Relaxed surfaces of CuGaTe2 (I-42d)

Miller indices refer to the conventional cell with roughly a = 6.0 Å, c = 11.9 Å. A slab's termination, or an adsorbate's site, needn't be the most stable one. Unless it was free, the lattice is the bulk crystal's, which may come from another functional.

A (110) slab (6 Cu, 6 Ga and 12 Te atoms), relaxed in r2SCAN+rVV10:
24
Lattice="7.331 0 0 -2.4213 6.9196 0 0 0 24.965" pbc="T T F"
Te 2.407 6.01 6.826
Te -0.009 2.639 7.109
Ga 6.917 0.141 7.75
Cu 2.187 3.726 7.79
Cu 1.484 6.792 9.09
Te 3.727 2.461 9.305
Ga -1.165 3.471 9.312
Te -1.033 6.102 9.348
Te 2.566 6.01 11.304
Cu -2.361 6.906 11.393
Te 0.025 2.541 11.488
Ga 2.533 3.372 11.478
Te -1.186 6.001 13.477
Ga 1.322 6.832 13.487
Cu -1.151 3.446 13.572
Te 3.776 2.55 13.661
Te 0.178 2.642 15.617
Ga 0.046 0.011 15.653
Te 2.516 5.921 15.66
Cu 2.694 3.332 15.875
Cu 3.398 0.266 17.175
Ga 5.707 3.6 17.215
Te -1.219 6.099 17.856
Te 3.617 2.55 18.139

A (101) slab (6 Cu, 6 Ga and 12 Te atoms), relaxed in r2SCAN+rVV10 with the first 10 atoms held:
24
Lattice="5.9994 0 0 -2.9997 6.6892 0 0 0 29.7396" pbc="T T F"
Te 1.5 5.976 11.885
Cu 3 3.999 12.492
Te 1.57 1.99 13.163
Cu 0 6.671 13.833
Te -1.5 4.694 14.44
Ga 0 2.654 15.174
Te 4.429 0.645 15.844
Ga 3 5.326 16.514
Te 1.5 3.286 17.247
Cu 3 1.308 17.855
Te 1.067 4.56 7.441
Cu 2.96 5.833 8.223
Cu 2.633 3.18 8.811
Te 1.582 0.752 9.102
Ga 0.101 5.346 9.73
Te 4.46 3.383 10.496
Ga -0.004 1.32 11.149
Te -1.44 5.979 18.53
Cu 0.082 4.042 19.259
Te 4.593 1.999 19.729
Ga 2.993 6.569 20.58
Ga 2.585 2.451 21.264
Te 1.349 4.69 21.397
Te 1.498 0.578 22.574

A (102) slab (10 Cu, 10 Ga and 20 Te atoms), relaxed in r2SCAN+rVV10:
40
Lattice="5.9994 0 0 0 16.9399 0 0 0 22.8291" pbc="T T F"
Te 1.459 8.458 6.941
Te 1.44 12.664 6.871
Te 1.497 16.892 7.015
Te 1.463 4.21 7.083
Cu 2.612 6.366 7.683
Cu 2.596 10.588 7.674
Ga 2.627 14.665 7.79
Ga 2.678 2.075 7.858
Ga 0.172 8.504 9.147
Te 4.646 10.674 9.142
Cu 0.289 12.685 9.175
Cu 0.168 16.87 9.243
Ga 0.045 4.324 9.314
Te 4.505 6.417 9.304
Te 4.69 14.766 9.349
Te 4.681 2.027 9.444
Ga 3.17 10.602 11.298
Cu 3.048 2.068 11.417
Te 1.658 4.228 11.415
Cu 3.048 6.388 11.412
Te 1.582 8.483 11.432
Te 1.562 12.698 11.415
Te 1.582 16.912 11.397
Ga 3.17 14.794 11.531
Te 4.681 6.428 13.385
Te 4.505 2.038 13.525
Ga 0.045 4.131 13.515
Te 4.69 10.629 13.48
Cu 0.168 8.526 13.587
Cu 0.289 12.71 13.654
Te 4.646 14.721 13.687
Ga 0.172 16.891 13.682
Ga 2.678 6.38 14.971
Ga 2.627 10.731 15.039
Cu 2.612 2.089 15.146
Cu 2.596 14.807 15.155
Te 1.463 4.245 15.746
Te 1.497 8.503 15.814
Te 1.459 16.937 15.888
Te 1.44 12.731 15.958

A (111) slab (12 Cu, 12 Ga and 24 Te atoms), relaxed in r2SCAN+rVV10 with the first 19 atoms held:
48
Lattice="8.4845 0 0 -4.2422 12.688 0 0 0 25.8013" pbc="T T F"
Cu 0 7.053 10.675
Ga 4.242 7.053 10.675
Te 4.292 2.135 11.128
Te -0.05 2.101 11.222
Ga 2.121 3.527 11.675
Cu 6.363 3.527 11.675
Te -2.171 11.296 12.128
Te 2.171 11.263 12.221
Cu 0 0 12.674
Ga 4.242 0 12.674
Te 0.05 7.769 13.127
Te 4.193 7.736 13.221
Ga -2.121 9.161 13.674
Cu 2.121 9.161 13.674
Te 6.314 4.243 14.127
Te 2.171 4.209 14.22
Ga 0 5.635 14.673
Cu 4.242 5.635 14.673
Te 0.05 0.716 15.126
Te 4.167 3.284 6.98
Te 0.035 3.282 7.131
Ga 6.264 4.128 8.093
Cu 2.162 4.213 8.117
Te 2.12 12.565 8.11
Te -1.968 12.485 8.174
Ga 0.115 1.137 8.725
Cu 4.281 1.316 8.663
Te -0.01 9.028 9.036
Te 4.297 9.117 9.079
Cu -2.038 10.433 9.694
Ga 2.061 10.456 9.67
Te 2.061 5.663 10.141
Te 6.419 5.621 10.23
Te 4.113 0.747 15.202
Ga 6.339 2.09 15.675
Cu 2.068 2.219 15.873
Ga 4.058 11.042 16.092
Cu 0.013 11.109 16.054
Te 1.978 9.62 16.261
Te -2.135 9.788 16.296
Cu -2.27 7.368 17.022
Te -0.045 6.288 17.203
Te 3.993 6.311 17.169
Cu -0.016 3.894 17.935
Ga 4.062 3.882 17.964
Te 6.316 2.583 18.239
Te 1.998 2.495 18.423
Ga 1.972 7.797 18.636
